Relaxed structures from a DFT study of Gd in place of Hf at the 180° domain wall on (010) in polar orthorhombic (Pca21) HfO2

They can include metastable forms and reference structures, such as a clean host or a free molecule. Learned potentials proposed many of the starting structures, and made any amorphous part.

The defect with the wall at one place (GdHf55O112, charge -1), relaxed in r2SCAN+rVV10:
168
Lattice="5.0433 5.2312 0 -5.0433 5.2312 0 -0.0003 0.0004 35.0607" pbc="T T T"
O -1.294 1.371 0.253
O -3.815 6.473 0.253
O 1.228 6.474 0.253
O -1.294 6.602 0.253
Hf 0.012 2.794 1.158
Hf -2.51 5.05 1.158
Hf 2.533 5.05 1.158
Hf 0.011 8.026 1.158
O -3.154 3.28 2.126
O 1.89 3.28 2.126
O -0.632 4.565 2.126
O -0.632 9.796 2.126
O -0.615 1.949 2.899
O -3.137 5.896 2.899
O 1.906 5.896 2.899
O -0.616 7.181 2.899
Hf 0.04 0.175 3.845
Hf 0.04 5.406 3.845
Hf -2.482 7.67 3.845
Hf 2.561 7.67 3.845
O -1.224 3.853 4.795
O -3.745 3.993 4.795
O 1.298 3.993 4.795
O -1.224 9.084 4.794
O 1.3 1.377 5.225
O -1.221 6.468 5.225
O 3.822 6.468 5.225
O 1.3 6.609 5.225
Hf 0.042 2.791 6.165
Hf -2.479 5.054 6.165
Hf 2.564 5.054 6.165
Hf 0.042 8.022 6.165
O -3.132 3.281 7.119
O 1.912 3.281 7.12
O -0.61 4.565 7.119
O -0.61 9.796 7.119
O -0.619 1.951 7.893
O -3.141 5.895 7.893
O 1.903 5.895 7.893
O -0.619 7.182 7.893
Hf 0.027 0.18 8.852
Hf 0.026 5.411 8.852
Hf -2.495 7.667 8.852
Hf 2.548 7.666 8.852
O 1.246 3.861 9.767
O -1.275 3.985 9.767
O 3.768 3.985 9.766
O 1.246 9.092 9.767
O 1.278 1.366 10.223
O -1.244 6.479 10.223
O 3.799 6.479 10.223
O 1.278 6.598 10.223
Hf -0.021 2.795 11.156
Hf -2.542 5.051 11.156
Hf 2.501 5.051 11.156
Hf -0.021 8.026 11.156
O -1.895 3.278 12.098
O 3.148 3.278 12.097
O 0.627 4.567 12.098
O 0.626 9.799 12.097
O 0.624 1.946 12.869
O -1.897 5.901 12.868
O 3.148 5.9 12.868
O 0.626 7.176 12.868
Hf -0.03 0.173 13.843
Hf -0.03 5.405 13.843
Hf -2.551 7.673 13.842
Hf 2.492 7.671 13.842
O 1.228 3.848 14.774
O -1.294 3.998 14.771
O 3.748 3.998 14.769
O 1.228 9.078 14.768
O -1.28 1.381 15.195
O -3.801 6.464 15.191
O 1.243 6.46 15.191
O -1.28 6.614 15.192
Hf -0.024 2.788 16.167
Hf -2.548 5.058 16.167
Hf 2.499 5.057 16.17
Hf -0.024 8.02 16.167
O -1.869 3.292 17.11
O 0.656 4.547 17.122
O -1.868 8.522 17.112
O 0.642 9.792 17.1
O 0.665 1.928 17.849
O -1.847 5.917 17.848
O 0.678 7.15 17.838
O 3.192 5.906 17.858
Hf 2.527 7.669 18.849
Hf 0.001 0.164 18.86
Hf -0.007 5.41 18.852
Hf -2.532 7.676 18.854
O 1.264 9.077 19.698
O 1.253 3.856 19.785
O -1.267 3.993 19.77
O 3.771 3.987 19.785
O -1.258 1.371 20.218
O -3.772 6.474 20.18
O 1.259 6.486 20.2
O -1.263 6.618 20.194
Hf -0.009 2.8 21.183
Hf -2.511 5.052 21.168
Hf 2.493 5.06 21.182
Hf 0.001 8.033 21.166
O -4.314 4.537 21.973
O 0.616 4.613 22.095
O -1.841 3.304 22.157
O -1.805 8.589 22.19
O 0.735 2.041 22.845
O -1.89 5.92 22.897
O 2.995 5.957 22.882
O 0.587 7.233 22.935
Gd -0.028 0.123 23.841
Hf -0.025 5.409 23.866
Hf -2.539 7.68 23.898
Hf 2.481 7.68 23.893
O 1.21 3.878 24.822
O -1.288 4.007 24.842
O 3.689 3.916 24.944
O 1.273 9.006 24.955
O -1.352 1.426 25.316
O 1.207 6.442 25.26
O -3.762 6.554 25.35
O -1.277 6.576 25.265
Hf -0.032 2.789 26.201
Hf -2.557 5.06 26.217
Hf 2.476 5.061 26.216
Hf -0.051 7.995 26.23
O -1.857 3.327 27.243
O 0.649 4.546 27.212
O 0.634 9.785 27.219
O 3.168 3.307 27.264
O 0.609 1.948 27.973
O -1.886 5.917 27.954
O 3.143 5.91 27.96
O 0.642 7.16 27.957
Hf -0.058 0.174 28.897
Hf -0.051 5.4 28.9
Hf -2.583 7.672 28.911
Hf 2.479 7.677 28.899
O 1.215 3.851 29.886
O -1.302 4.003 29.892
O 3.739 4.003 29.895
O 1.218 9.077 29.881
O -1.325 1.388 30.307
O -3.848 6.458 30.311
O 1.197 6.461 30.304
O -1.322 6.614 30.303
Hf -0.055 2.788 31.231
Hf -2.577 5.057 31.23
Hf 2.466 5.061 31.23
Hf -0.054 8.02 31.226
O -1.917 3.286 32.212
O 3.124 3.285 32.211
O 0.605 4.557 32.212
O 0.606 9.787 32.212
O 0.604 1.953 32.983
O -1.917 5.892 32.981
O 3.128 5.892 32.982
O 0.605 7.183 32.98
Hf -0.04 0.179 33.916
Hf -0.04 5.412 33.916
Hf -2.562 7.666 33.916
Hf 2.481 7.665 33.916
O -1.263 3.864 34.857
O -3.784 3.981 34.857
O 1.259 3.981 34.857
O -1.263 9.096 34.857

The defect with the wall at one place (GdHf55O112, charge -1), relaxed in r2SCAN+rVV10:
168
Lattice="5.0433 5.2312 0 -5.0433 5.2312 0 -0.0003 0.0004 35.0607" pbc="T T T"
O 1.185 1.246 0.214
O 1.185 6.477 0.214
O -1.337 6.595 0.213
O 3.706 6.596 0.214
Hf -0.038 2.793 1.147
Hf -2.56 5.049 1.147
Hf 2.483 5.049 1.147
Hf -0.038 8.024 1.147
O 1.836 3.276 2.089
O -0.686 4.565 2.089
O 4.359 4.566 2.088
O 1.836 8.507 2.088
O -0.683 1.944 2.86
O -3.207 5.898 2.859
O 1.837 5.899 2.859
O -0.685 7.174 2.859
Hf -0.029 0.171 3.834
Hf -0.029 5.403 3.834
Hf -2.551 7.669 3.834
Hf 2.492 7.671 3.833
O -1.286 3.846 4.765
O -3.807 3.996 4.76
O 1.235 3.996 4.762
O -1.287 9.076 4.759
O 1.221 1.379 5.186
O -1.302 6.458 5.182
O 3.742 6.462 5.182
O 1.221 6.612 5.182
Hf -0.035 2.786 6.158
Hf -2.558 5.055 6.161
Hf 2.489 5.056 6.159
Hf -0.035 8.018 6.158
O 1.81 3.291 7.101
O -0.715 4.545 7.113
O 4.343 4.559 7.09
O 1.809 8.52 7.104
O -0.725 1.927 7.841
O -3.252 5.905 7.848
O 1.788 5.916 7.838
O -0.737 7.148 7.829
Hf -0.052 5.408 8.844
Hf -2.586 7.668 8.84
Hf 2.473 7.674 8.845
Hf -0.059 0.162 8.851
O -1.322 9.075 9.69
O -1.312 3.855 9.775
O -3.83 3.986 9.776
O 1.208 3.991 9.761
O 1.199 1.369 10.209
O -1.318 6.484 10.191
O 3.713 6.472 10.171
O 1.204 6.616 10.185
Hf -0.05 2.799 11.174
Hf -2.552 5.059 11.173
Hf 2.453 5.051 11.159
Hf -0.06 8.032 11.158
O 4.255 4.536 11.966
O 1.782 3.301 12.148
O -0.674 4.612 12.086
O 1.747 8.587 12.18
O -0.793 2.039 12.836
O 1.831 5.918 12.888
O -3.053 5.955 12.874
O -0.645 7.232 12.926
Gd -0.031 0.12 13.832
Hf -0.034 5.408 13.858
Hf -2.54 7.678 13.884
Hf 2.48 7.678 13.889
O -1.269 3.876 14.812
O 1.228 4.005 14.833
O -3.748 3.914 14.934
O -1.332 9.004 14.946
O 1.293 1.424 15.307
O -1.266 6.44 15.251
O 1.218 6.574 15.256
O 3.703 6.552 15.341
Hf -0.027 2.788 16.192
Hf -2.535 5.059 16.207
Hf 2.498 5.059 16.208
Hf -0.008 7.993 16.222
O 1.798 3.325 17.233
O -0.707 4.545 17.202
O 4.351 4.553 17.209
O 1.817 8.535 17.254
O 1.827 5.915 17.945
O -0.701 7.159 17.948
O -0.668 1.947 17.964
O -3.202 5.908 17.951
Hf -0.002 0.173 18.888
Hf -0.008 5.399 18.892
Hf -2.539 7.675 18.89
Hf 2.523 7.67 18.902
O -1.275 3.85 19.877
O -3.798 4.001 19.886
O 1.243 4.001 19.883
O -1.278 9.076 19.872
O 1.266 1.386 20.298
O -1.257 6.46 20.296
O 3.789 6.456 20.302
O 1.262 6.612 20.294
Hf -0.004 2.786 21.222
Hf -2.526 5.059 21.221
Hf 2.518 5.055 21.221
Hf -0.006 8.018 21.217
O 1.858 3.284 22.203
O -0.664 4.556 22.203
O 4.378 4.554 22.203
O 1.859 8.515 22.202
O -0.664 1.951 22.973
O -3.187 5.891 22.973
O 1.857 5.89 22.972
O -0.665 7.181 22.971
Hf -0.02 0.177 23.907
Hf -0.019 5.41 23.907
Hf -2.541 7.663 23.908
Hf 2.502 7.664 23.907
O 1.203 3.862 24.847
O -1.319 3.979 24.848
O 3.724 3.979 24.848
O 1.203 9.094 24.847
O 1.234 1.369 25.305
O -1.287 6.472 25.304
O 3.756 6.472 25.304
O 1.234 6.601 25.304
Hf -0.071 2.793 26.209
Hf -2.592 5.048 26.21
Hf 2.451 5.049 26.21
Hf -0.071 8.024 26.21
O -1.949 3.278 27.178
O 3.095 3.278 27.178
O 0.573 4.563 27.177
O 0.573 9.794 27.178
O 0.556 1.948 27.951
O -1.966 5.894 27.951
O 3.078 5.894 27.951
O 0.556 7.179 27.951
Hf -0.099 0.173 28.896
Hf -0.099 5.405 28.896
Hf -2.621 7.669 28.896
Hf 2.423 7.668 28.897
O 1.164 3.851 29.846
O -1.357 3.991 29.846
O 3.686 3.991 29.846
O 1.164 9.082 29.846
O 1.162 1.235 30.276
O 1.162 6.466 30.276
O -1.36 6.607 30.276
O 3.684 6.607 30.276
Hf -0.101 2.789 31.217
Hf -2.623 5.053 31.217
Hf 2.42 5.053 31.217
Hf -0.101 8.02 31.217
O -1.971 3.279 32.171
O 3.072 3.279 32.171
O 0.551 4.563 32.171
O 0.551 9.794 32.171
O 0.56 1.949 32.945
O -1.962 5.893 32.945
O 3.082 5.893 32.945
O 0.56 7.18 32.945
Hf -0.086 0.177 33.904
Hf -0.086 5.409 33.904
Hf -2.607 7.665 33.904
Hf 2.436 7.665 33.904
O -1.306 3.859 34.818
O -3.827 3.984 34.818
O 1.216 3.984 34.818
O -1.306 9.09 34.818

The defect with the wall at one place (GdHf55O112, charge -1), relaxed in r2SCAN+rVV10:
168
Lattice="5.0433 5.2312 0 -5.0433 5.2312 0 -0.0003 0.0004 35.0607" pbc="T T T"
O -1.28 1.367 0.235
O -3.801 6.474 0.235
O 1.242 6.474 0.236
O -1.28 6.598 0.235
Hf 0.024 2.793 1.154
Hf -2.498 5.048 1.154
Hf 2.545 5.048 1.154
Hf 0.024 8.024 1.154
O -3.141 3.276 2.109
O 1.903 3.276 2.109
O -0.619 4.565 2.109
O -0.619 9.796 2.109
O -0.608 1.945 2.882
O -3.13 5.896 2.882
O 1.913 5.896 2.882
O -0.608 7.176 2.882
Hf 0.048 0.172 3.841
Hf 0.048 5.404 3.841
Hf -2.474 7.669 3.841
Hf 2.57 7.669 3.841
O -1.211 3.849 4.777
O -3.732 3.992 4.777
O 1.311 3.992 4.777
O -1.211 9.081 4.777
O 1.306 1.375 5.208
O -1.216 6.467 5.207
O 3.827 6.467 5.208
O 1.305 6.606 5.207
Hf 0.051 2.79 6.162
Hf -2.47 5.052 6.162
Hf 2.573 5.052 6.162
Hf 0.052 8.021 6.162
O -3.121 3.276 7.102
O 1.921 3.277 7.103
O -0.6 4.565 7.103
O -0.6 9.797 7.102
O -0.615 1.946 7.877
O -3.137 5.895 7.876
O 1.906 5.895 7.875
O -0.616 7.178 7.876
Hf 0.031 0.177 8.849
Hf 0.031 5.409 8.849
Hf -2.49 7.666 8.849
Hf 2.553 7.664 8.849
O -1.272 3.986 9.749
O 3.77 3.985 9.748
O 1.25 9.087 9.746
O 1.25 3.859 9.752
O 1.281 1.364 10.206
O -1.241 6.479 10.206
O 3.802 6.479 10.209
O 1.281 6.593 10.206
Hf -0.015 2.794 11.152
Hf -2.539 5.049 11.152
Hf 2.508 5.048 11.155
Hf -0.014 8.027 11.152
O -1.893 3.272 12.075
O 3.151 3.271 12.077
O 0.632 4.565 12.087
O 0.619 9.809 12.066
O 0.643 7.165 12.846
O 0.631 1.944 12.857
O -1.881 5.899 12.855
O 3.159 5.888 12.865
Hf -0.007 0.166 13.846
Hf -0.014 5.412 13.839
Hf -2.539 7.671 13.84
Hf 2.52 7.666 13.835
O -1.27 3.985 14.75
O 1.261 9.084 14.678
O 1.25 3.862 14.764
O 3.768 3.979 14.764
O -1.261 1.365 15.207
O -3.775 6.478 15.17
O 1.256 6.49 15.189
O -1.266 6.613 15.183
Hf -0.002 8.033 16.149
Hf -0.011 2.8 16.165
Hf -2.514 5.049 16.151
Hf 2.49 5.059 16.165
O -4.319 4.537 16.953
O -1.846 3.301 17.138
O 0.61 4.613 17.076
O 3.232 3.355 17.169
O 0.729 2.041 17.83
O -1.895 5.917 17.881
O 2.988 5.953 17.867
O 0.581 7.234 17.919
Gd -0.029 0.121 18.823
Hf -0.027 5.409 18.849
Hf -2.541 7.678 18.881
Hf 2.48 7.678 18.876
O 1.209 3.878 19.803
O -1.288 4.006 19.824
O 3.688 3.914 19.925
O 1.273 9.005 19.937
O 1.206 6.441 20.242
O -1.277 6.574 20.247
O -1.352 1.425 20.298
O -3.762 6.553 20.332
Hf -0.031 2.788 21.184
Hf -2.557 5.059 21.199
Hf 2.476 5.06 21.198
Hf -0.051 7.993 21.212
O -1.854 3.327 22.226
O 3.172 3.307 22.248
O 0.652 4.543 22.196
O 0.637 9.783 22.202
O -1.884 5.917 22.934
O 3.145 5.91 22.94
O 0.644 7.159 22.938
O 0.61 1.946 22.953
Hf -0.058 0.172 23.879
Hf -0.051 5.398 23.882
Hf -2.583 7.671 23.892
Hf 2.479 7.676 23.88
O 1.216 3.845 24.874
O -1.301 4.006 24.88
O 3.74 4.006 24.884
O 1.219 9.071 24.869
O -1.325 1.394 25.285
O -3.848 6.449 25.289
O 1.198 6.452 25.283
O -1.321 6.62 25.282
Hf -0.051 2.783 26.216
Hf -2.572 5.059 26.215
Hf 2.471 5.062 26.216
Hf -0.049 8.015 26.212
O -1.887 3.301 27.218
O 3.156 3.301 27.217
O 0.636 4.539 27.218
O 0.637 9.768 27.218
O 0.625 1.932 27.946
O -1.896 5.909 27.945
O 3.149 5.909 27.946
O 0.626 7.163 27.944
Hf -0.052 0.17 28.9
Hf -0.053 5.402 28.9
Hf -2.574 7.672 28.9
Hf 2.468 7.672 28.901
O 1.214 3.844 29.872
O -1.307 3.998 29.871
O 3.736 3.998 29.871
O 1.214 9.075 29.872
O -1.319 1.382 30.29
O -3.84 6.459 30.29
O 1.203 6.459 30.29
O -1.319 6.614 30.29
Hf -0.053 2.787 31.226
Hf -2.574 5.055 31.226
Hf 2.469 5.055 31.226
Hf -0.053 8.018 31.227
O -1.915 3.283 32.195
O 3.129 3.283 32.195
O 0.607 4.558 32.195
O 0.607 9.79 32.195
O 0.616 1.949 32.964
O -1.906 5.892 32.964
O 3.137 5.892 32.964
O 0.615 7.181 32.964
Hf -0.029 0.178 33.913
Hf -0.029 5.409 33.913
Hf -2.551 7.664 33.913
Hf 2.492 7.664 33.913
O -1.249 3.86 34.84
O -3.771 3.981 34.84
O 1.273 3.981 34.84
O -1.249 9.092 34.84

The defect with the wall at one place (GdHf55O112, charge -1), relaxed in r2SCAN+rVV10:
168
Lattice="5.0433 5.2312 0 -5.0433 5.2312 0 -0.0003 0.0004 35.0607" pbc="T T T"
O -1.276 1.367 0.235
O -3.797 6.474 0.235
O 1.246 6.474 0.235
O -1.276 6.598 0.235
Hf 0.028 2.793 1.154
Hf -2.493 5.048 1.154
Hf 2.55 5.048 1.154
Hf 0.028 8.024 1.154
O -3.138 3.277 2.111
O 1.906 3.277 2.111
O -0.616 4.564 2.111
O -0.616 9.795 2.111
O -0.603 1.944 2.88
O -3.125 5.897 2.88
O 1.919 5.897 2.88
O -0.603 7.175 2.88
Hf 0.057 0.171 3.841
Hf 0.057 5.402 3.841
Hf -2.465 7.67 3.841
Hf 2.578 7.67 3.841
O -1.201 3.845 4.783
O -3.723 3.996 4.784
O 1.321 3.996 4.784
O -1.201 9.076 4.784
O 1.314 1.381 5.204
O -1.207 6.46 5.204
O 3.836 6.46 5.204
O 1.314 6.612 5.204
Hf 0.058 2.786 6.165
Hf -2.463 5.055 6.166
Hf 2.58 5.055 6.166
Hf 0.059 8.017 6.166
O -3.137 3.292 7.126
O 1.904 3.293 7.127
O -0.616 4.549 7.125
O -0.617 9.779 7.127
O -0.624 1.927 7.859
O -3.145 5.915 7.858
O 1.9 5.915 7.859
O -0.622 7.158 7.859
Hf 0.058 0.169 8.851
Hf 0.059 5.398 8.852
Hf -2.463 7.673 8.852
Hf 2.58 7.673 8.853
O -1.19 3.842 9.779
O -3.716 4 9.775
O 1.33 3.998 9.782
O -1.193 9.073 9.784
O 1.315 1.379 10.2
O -1.205 6.463 10.202
O 3.838 6.463 10.204
O 1.316 6.605 10.201
Hf 0.065 2.788 11.178
Hf 2.59 5.05 11.178
Hf -2.455 5.051 11.174
Hf 0.07 8.021 11.176
O -3.09 3.259 12.079
O 1.929 3.278 12.105
O -0.587 4.564 12.109
O -0.586 9.793 12.113
O -0.603 1.938 12.882
O -3.13 5.898 12.869
O 1.909 5.891 12.882
O -0.609 7.171 12.874
Hf 2.567 7.659 13.85
Hf 0.045 0.169 13.877
Hf 0.035 5.411 13.864
Hf -2.485 7.667 13.858
O 1.272 9.076 14.672
O 1.26 3.866 14.763
O -1.262 3.98 14.752
O 3.777 3.972 14.761
O 1.291 1.376 15.197
O -1.24 6.487 15.21
O 3.806 6.476 15.236
O 1.284 6.605 15.217
Hf -0.007 8.037 16.148
Hf -0.011 2.804 16.167
Hf -2.515 5.037 16.157
Hf 2.487 5.053 16.17
O -4.364 4.57 16.917
O -1.883 3.283 17.123
O 0.576 4.631 17.058
O 3.196 3.336 17.151
O 0.688 2.066 17.86
O -1.934 5.901 17.902
O 2.95 5.932 17.894
O 0.549 7.254 17.937
Gd -0.034 0.124 18.824
Hf -0.036 5.414 18.851
Hf -2.554 7.678 18.884
Hf 2.471 7.673 18.883
O 1.205 3.887 19.804
O -1.292 4.001 19.82
O 3.683 3.91 19.92
O 1.269 9.011 19.936
O 1.201 6.447 20.248
O 1.276 1.325 20.338
O -1.355 1.421 20.303
O -1.282 6.571 20.251
Hf -0.036 2.79 21.184
Hf -2.56 5.06 21.199
Hf 2.473 5.061 21.197
Hf -0.055 7.995 21.212
O -1.86 3.327 22.224
O 3.166 3.308 22.246
O 0.647 4.545 22.196
O 0.631 9.785 22.201
O -1.89 5.916 22.936
O 3.139 5.91 22.942
O 0.638 7.162 22.939
O 0.605 1.95 22.956
Hf -0.061 0.174 23.879
Hf -0.054 5.4 23.883
Hf -2.586 7.672 23.893
Hf 2.476 7.677 23.881
O 1.214 3.846 24.875
O -1.303 4.007 24.879
O 3.738 4.007 24.883
O 1.217 9.073 24.869
O -1.327 1.395 25.286
O -3.849 6.45 25.29
O 1.196 6.454 25.283
O -1.323 6.621 25.282
Hf -0.052 2.784 26.217
Hf -2.574 5.06 26.216
Hf 2.47 5.064 26.216
Hf -0.05 8.016 26.212
O -1.887 3.303 27.218
O 3.156 3.303 27.218
O 0.636 4.539 27.219
O 0.637 9.769 27.218
O 0.626 1.933 27.946
O -1.895 5.91 27.945
O 3.149 5.91 27.946
O 0.627 7.164 27.944
Hf -0.051 0.171 28.901
Hf -0.052 5.403 28.901
Hf -2.573 7.673 28.9
Hf 2.47 7.672 28.901
O 1.216 3.845 29.872
O -1.306 3.998 29.872
O 3.738 3.998 29.872
O 1.216 9.076 29.872
O -1.317 1.383 30.291
O -3.839 6.46 30.291
O 1.205 6.46 30.29
O -1.317 6.614 30.29
Hf -0.051 2.787 31.227
Hf -2.572 5.056 31.227
Hf 2.471 5.056 31.227
Hf -0.051 8.018 31.227
O -1.912 3.284 32.195
O 3.131 3.284 32.195
O 0.61 4.559 32.195
O 0.61 9.79 32.195
O 0.619 1.95 32.965
O -1.903 5.893 32.964
O 3.14 5.893 32.965
O 0.619 7.181 32.965
Hf -0.026 0.178 33.913
Hf -0.026 5.409 33.913
Hf -2.547 7.664 33.913
Hf 2.496 7.664 33.913
O -1.245 3.86 34.84
O -3.766 3.982 34.84
O 1.277 3.982 34.84
O -1.245 9.092 34.84

The defect with the wall at one place (GdHf55O112, charge -1), relaxed in r2SCAN+rVV10:
168
Lattice="5.0433 5.2312 0 -5.0433 5.2312 0 -0.0003 0.0004 35.0607" pbc="T T T"
O 1.177 1.244 0.231
O 1.177 6.475 0.232
O -1.345 6.598 0.231
O 3.699 6.598 0.231
Hf -0.042 2.793 1.15
Hf -2.564 5.049 1.151
Hf 2.479 5.049 1.15
Hf -0.042 8.024 1.15
O 1.833 3.278 2.107
O -0.688 4.564 2.106
O 4.355 4.564 2.106
O 1.833 8.509 2.106
O -0.678 1.945 2.877
O -3.2 5.897 2.877
O 1.844 5.897 2.877
O -0.678 7.176 2.877
Hf -0.021 0.172 3.837
Hf -0.02 5.403 3.837
Hf -2.542 7.67 3.837
Hf 2.501 7.67 3.837
O -1.28 3.846 4.78
O -3.802 3.997 4.779
O 1.241 3.997 4.78
O -1.28 9.077 4.779
O 1.235 1.383 5.199
O -1.287 6.46 5.199
O 3.756 6.46 5.2
O 1.235 6.614 5.199
Hf -0.023 2.786 6.161
Hf -2.545 5.057 6.162
Hf 2.498 5.057 6.162
Hf -0.023 8.017 6.161
O 1.819 3.295 7.124
O -0.704 4.547 7.124
O 4.341 4.548 7.123
O 1.819 8.526 7.122
O -0.709 1.927 7.854
O -3.232 5.916 7.853
O 1.812 5.916 7.852
O -0.71 7.158 7.852
Hf -0.028 0.168 8.847
Hf -0.028 5.4 8.847
Hf -2.55 7.673 8.847
Hf 2.494 7.675 8.847
O -1.281 3.84 9.785
O -3.801 4.004 9.78
O 1.241 4.004 9.782
O -1.281 9.069 9.779
O 1.227 1.384 10.197
O -1.296 6.455 10.193
O 3.748 6.459 10.193
O 1.227 6.617 10.193
Hf -0.027 2.786 11.175
Hf -2.55 5.055 11.177
Hf 2.498 5.057 11.175
Hf -0.028 8.019 11.174
O 1.82 3.29 12.117
O -0.707 4.546 12.13
O 4.351 4.56 12.107
O 1.817 8.52 12.119
O -0.729 7.148 12.845
O -0.716 1.926 12.857
O -3.244 5.905 12.864
O 1.796 5.917 12.854
Hf -0.05 0.162 13.867
Hf -0.043 5.41 13.859
Hf -2.577 7.667 13.855
Hf 2.481 7.675 13.86
O -1.314 9.078 14.701
O -1.303 3.858 14.788
O -3.82 3.982 14.789
O 1.217 3.989 14.769
O 1.211 1.363 15.227
O -1.306 6.49 15.209
O 3.724 6.48 15.189
O 1.216 6.614 15.203
Hf -0.034 2.801 16.186
Hf 2.468 5.046 16.168
Hf -2.535 5.056 16.186
Hf -0.046 8.036 16.172
O 4.29 4.555 16.96
O 1.824 3.284 17.133
O -0.64 4.621 17.082
O 1.775 8.579 17.186
O -0.757 2.056 17.869
O -3.009 5.944 17.905
O 1.847 5.9 17.906
O -0.618 7.251 17.957
Gd 0.002 0.122 18.839
Hf -0.046 5.416 18.872
Hf 2.483 7.644 18.896
Hf -2.537 7.689 18.898
O 1.179 3.885 19.799
O -1.318 3.99 19.815
O 3.679 3.906 19.909
O 1.266 9 19.947
O 1.292 1.423 20.337
O -1.282 6.466 20.28
O 1.201 6.538 20.269
O 3.7 6.54 20.34
Hf -0.069 2.792 21.182
Hf -2.587 5.048 21.201
Hf 2.449 5.052 21.201
Hf -0.075 7.994 21.212
O -1.911 3.311 22.215
O 3.116 3.295 22.229
O 0.592 4.556 22.182
O 0.575 9.798 22.185
O 0.551 1.952 22.96
O -1.948 5.903 22.953
O 3.074 5.894 22.963
O 0.578 7.171 22.956
Hf -0.107 0.173 23.879
Hf -0.099 5.399 23.883
Hf -2.63 7.668 23.89
Hf 2.43 7.672 23.885
O 1.168 3.848 24.869
O -1.349 4.001 24.875
O 3.692 3.999 24.878
O 1.171 9.077 24.863
O 1.149 1.222 25.289
O 1.151 6.456 25.288
O -1.368 6.616 25.285
O 3.673 6.62 25.289
Hf -0.099 2.784 26.213
Hf -2.621 5.059 26.212
Hf 2.423 5.06 26.212
Hf -0.098 8.015 26.209
O -1.94 3.3 27.213
O 3.103 3.299 27.213
O 0.583 4.54 27.214
O 0.584 9.771 27.213
O 0.57 1.933 27.945
O -1.952 5.908 27.944
O 3.093 5.908 27.945
O 0.57 7.164 27.944
Hf -0.108 0.17 28.897
Hf -0.108 5.402 28.897
Hf -2.629 7.672 28.897
Hf 2.413 7.671 28.897
O 1.158 3.844 29.868
O -1.364 3.997 29.867
O 3.68 3.997 29.868
O 1.158 9.076 29.868
O 1.146 1.229 30.288
O 1.146 6.46 30.288
O -1.375 6.613 30.288
O 3.668 6.612 30.288
Hf -0.111 2.787 31.222
Hf -2.632 5.055 31.222
Hf 2.411 5.055 31.222
Hf -0.111 8.018 31.223
O -1.975 3.283 32.191
O 3.069 3.283 32.191
O 0.547 4.559 32.191
O 0.547 9.79 32.191
O 0.553 1.95 32.961
O -1.969 5.893 32.961
O 3.075 5.892 32.961
O 0.553 7.181 32.961
Hf -0.093 0.178 33.909
Hf -0.093 5.409 33.909
Hf -2.614 7.664 33.909
Hf 2.429 7.664 33.909
O -1.314 3.861 34.836
O -3.835 3.981 34.836
O 1.208 3.981 34.836
O -1.314 9.092 34.836
